Relaxed surfaces of ZnMg3Se4 (P-43m)

Miller indices refer to the conventional cell with roughly a = 5.9 Å. A slab's termination, or an adsorbate's site, needn't be the most stable one. Unless it was free, the lattice is the bulk crystal's, which may come from another functional.

A (110) slab (9 Mg, 12 Se and 3 Zn atoms), relaxed in r2SCAN with the first 8 atoms held:
24
Lattice="5.8785 0 0 0 8.3134 0 0 0 24.7654" pbc="T T F"
Se 1.432 4.157 11.317
Se 1.432 0 11.424
Mg 2.939 2.078 11.37
Mg 2.939 6.235 11.37
Zn 0 0 13.449
Se 4.447 2.025 13.449
Mg 0 4.157 13.449
Se 4.447 6.289 13.449
Se 1.393 0 7.083
Se 1.244 4.157 7.111
Mg 2.57 2.114 7.623
Mg 2.57 6.2 7.623
Mg 0.022 0 9.229
Zn 0.042 4.157 9.229
Se 4.461 2.139 9.297
Se 4.461 6.175 9.297
Se 1.481 0 15.441
Mg 2.979 2.082 15.601
Se 1.459 4.157 15.555
Mg 2.979 6.231 15.601
Zn 5.472 4.157 17.099
Mg 5.559 0 17.194
Se 4.377 2.143 17.737
Se 4.377 6.171 17.737

A (210) slab (24 Mg, 32 Se and 8 Zn atoms), relaxed in r2SCAN with the first 24 atoms held:
64
Lattice="11.757 0 0 0 13.1447 0 0 0 24.8358" pbc="T T F"
Se 4.447 0.708 10.463
Se 10.325 0.708 10.463
Zn 0 2.629 11.103
Zn 5.878 2.629 11.103
Mg 2.939 9.201 11.103
Mg 8.818 9.201 11.103
Se 4.447 4.55 11.744
Se 10.325 4.55 11.744
Se 1.432 11.156 11.812
Se 7.31 11.156 11.812
Mg 2.939 0 12.418
Mg 8.818 0 12.418
Mg 0 6.572 12.418
Mg 5.878 6.572 12.418
Se 1.432 1.989 13.024
Se 7.31 1.989 13.024
Se 4.447 8.595 13.092
Se 10.325 8.595 13.092
Mg 2.939 3.943 13.732
Mg 8.818 3.943 13.732
Zn 0 10.516 13.732
Zn 5.878 10.516 13.732
Se 4.447 12.437 14.373
Se 10.325 12.437 14.373
Se 3.802 6.021 7.629
Mg 4.149 11.856 7.574
Se 6.672 12.51 7.6
Se 1.746 12.59 7.62
Se 10.409 6.162 7.681
Mg 1.113 5.796 7.968
Mg 2.638 1.388 8.841
Zn 5.241 7.511 8.839
Mg 8.159 1.069 8.85
Zn 11.09 8.006 8.963
Se 7.147 3.316 9.119
Se 1.282 3.434 9.141
Se 4.368 9.773 9.072
Se 10.128 10.092 9.094
Mg 8.864 5.144 9.612
Mg 0.149 11.844 9.652
Mg 3.066 5.139 9.854
Mg 5.925 11.694 9.855
Se 7.236 7.186 10.27
Se 1.374 7.248 10.355
Se 7.252 5.897 14.48
Se 1.358 5.959 14.566
Mg 0.046 1.451 14.981
Mg 8.944 8.006 14.981
Mg 6.027 1.301 15.184
Mg 2.985 8.001 15.223
Se 4.249 3.052 15.742
Se 7.161 9.711 15.694
Se 1.269 9.828 15.717
Se 10.247 3.372 15.764
Zn 5.212 5.139 15.872
Zn 11.12 5.634 15.997
Mg 8.516 11.757 15.995
Mg 2.28 12.075 15.986
Mg 6.992 7.349 16.867
Se 0.794 0.635 17.235
Se 7.624 0.555 17.216
Se 4.53 6.983 17.155
Se 9.681 7.124 17.206
Mg 10.027 1.289 17.262

A (331) slab (24 Mg, 32 Se and 8 Zn atoms), relaxed in r2SCAN with the first 27 atoms held:
64
Lattice="8.3134 0 0 4.1567 18.1187 0 0 0 24.1584" pbc="T T F"
Se 2.132 3.375 9.927
Se 6.181 3.375 9.927
Se 4.157 12.348 9.962
Zn 4.157 4.768 10.255
Mg 8.313 4.768 10.255
Mg 6.235 13.827 10.255
Mg 10.392 13.827 10.255
Se 8.313 18.094 11.206
Se 2.132 9.096 11.275
Se 6.181 9.096 11.275
Se 4.157 18.069 11.31
Mg 2.078 1.43 11.604
Mg 6.235 1.43 11.604
Zn 4.157 10.49 11.604
Mg 8.313 10.49 11.604
Se 4.157 5.697 12.554
Se 6.181 14.818 12.624
Se 10.445 14.818 12.624
Se 8.313 5.672 12.659
Mg 2.078 7.152 12.953
Mg 6.235 7.152 12.953
Zn 4.157 16.211 12.953
Mg 8.313 16.211 12.953
Se 4.157 11.419 13.903
Se 2.025 2.421 13.973
Se 6.289 2.421 13.973
Se 8.313 11.394 14.008
Se 4.157 0.697 7.069
Se 8.313 0.884 7.133
Se 6.312 9.959 7.146
Se 10.315 9.959 7.146
Mg 4.157 10.961 7.845
Mg 2.132 1.834 7.887
Mg 6.182 1.834 7.887
Zn 8.313 10.842 8.019
Se 6.269 15.622 8.536
Se 10.358 15.622 8.536
Zn 8.313 16.866 8.526
Se 4.157 6.49 8.597
Se 8.313 6.619 8.64
Mg 2.103 7.943 8.745
Mg 6.211 7.943 8.745
Mg 4.157 16.987 8.683
Se 8.313 12.368 9.973
Mg 4.157 3.818 14.285
Zn 8.313 3.843 14.319
Mg 6.222 12.884 14.311
Mg 10.404 12.884 14.311
Mg 2.084 0.227 15.052
Mg 6.23 0.227 15.052
Mg 4.157 9.297 15.087
Zn 8.313 9.325 15.072
Se 4.157 17.053 15.433
Se 2.001 8.074 15.502
Se 6.312 8.074 15.502
Se 8.313 17.022 15.535
Mg 2.026 5.713 16.47
Mg 6.287 5.713 16.47
Mg 4.157 14.805 16.54
Zn 8.313 14.763 16.462
Se 8.313 4.357 16.751
Se 4.157 4.538 16.778
Se 6.303 13.579 16.81
Se 10.324 13.579 16.81

A (211) slab (15 Mg, 20 Se and 5 Zn atoms), relaxed in r2SCAN with the first 12 atoms held:
40
Lattice="8.3134 0 0 0 10.1818 0 0 0 26.3504" pbc="T T F"
Mg 2.078 3.394 11.96
Mg 6.235 3.394 11.96
Se 2.025 5.961 11.991
Se 6.289 5.961 11.991
Se 4.157 9.355 13.098
Zn 0 6.788 13.16
Mg 4.157 6.788 13.16
Se 0 9.268 13.16
Mg 2.078 0 14.36
Mg 6.235 0 14.36
Se 2.132 2.567 14.391
Se 6.181 2.567 14.391
Se 2.039 2.779 7.041
Se 8.262 6.177 8.201
Se 4.188 6.253 8.199
Mg 3.895 3.876 8.351
Zn 0.529 3.977 8.431
Mg 2.086 1.445 9.085
Se 6.145 9.479 9.385
Mg 2.074 6.774 9.466
Mg 6.216 6.919 9.533
Se 2.09 9.31 9.785
Se 4.121 2.492 10.584
Se 0.047 2.556 10.554
Zn 4.282 9.967 10.739
Mg 8.131 10.046 10.756
Se 0.091 5.958 15.472
Zn 4.152 3.415 15.647
Mg 8.302 3.383 15.644
Se 4.127 5.919 15.596
Mg 6.296 6.833 16.451
Se 2.109 9.344 16.795
Se 6.322 9.353 16.869
Mg 2.061 6.725 17.028
Zn 0.121 0.348 17.402
Mg 4.18 0.419 17.534
Se 4.295 2.814 17.986
Se 8.188 2.548 18.053
Mg 2.037 3.742 18.693
Se 1.738 6.057 19.324

A (110) slab (18 Mg, 24 Se and 6 Zn atoms), relaxed in r2SCAN:
48
Lattice="8.3134 0 0 0 11.757 0 0 0 26.8974" pbc="T T F"
Se 4.157 10.465 7.018
Se 0 10.214 7.097
Mg 2.155 9.264 7.743
Mg 6.158 9.264 7.743
Zn 4.157 0.234 8.963
Mg 0 0.123 9.062
Se 2.117 1.522 9.073
Se 6.196 1.522 9.073
Se 2.148 7.195 9.304
Se 6.166 7.195 9.304
Mg 0 5.981 9.824
Zn 4.157 6.058 9.965
Se 4.157 10.238 11.14
Mg 2.071 2.707 11.249
Mg 6.243 2.707 11.249
Se 0 10.272 11.273
Se 4.157 4.27 11.487
Mg 2.086 8.802 11.467
Mg 6.228 8.802 11.467
Se 0 4.251 11.575
Zn 0 11.624 13.316
Mg 4.157 11.617 13.27
Se 2.027 1.307 13.435
Se 6.287 1.307 13.435
Se 2.027 7.185 13.463
Se 6.287 7.185 13.463
Zn 0 5.746 13.582
Mg 4.157 5.738 13.627
Se 0 10.13 15.323
Mg 2.086 2.923 15.43
Mg 6.228 2.923 15.43
Se 4.157 10.148 15.41
Se 0 4.394 15.624
Mg 2.071 8.586 15.649
Mg 6.243 8.586 15.649
Se 4.157 4.36 15.757
Zn 4.157 0.18 16.933
Mg 0 0.103 17.073
Se 2.148 1.316 17.593
Se 6.166 1.316 17.593
Mg 0 6.002 17.835
Se 2.117 7.4 17.824
Se 6.196 7.4 17.824
Zn 4.157 6.112 17.934
Mg 2.155 3.385 19.154
Mg 6.158 3.385 19.154
Se 0 4.335 19.8
Se 4.157 4.587 19.879
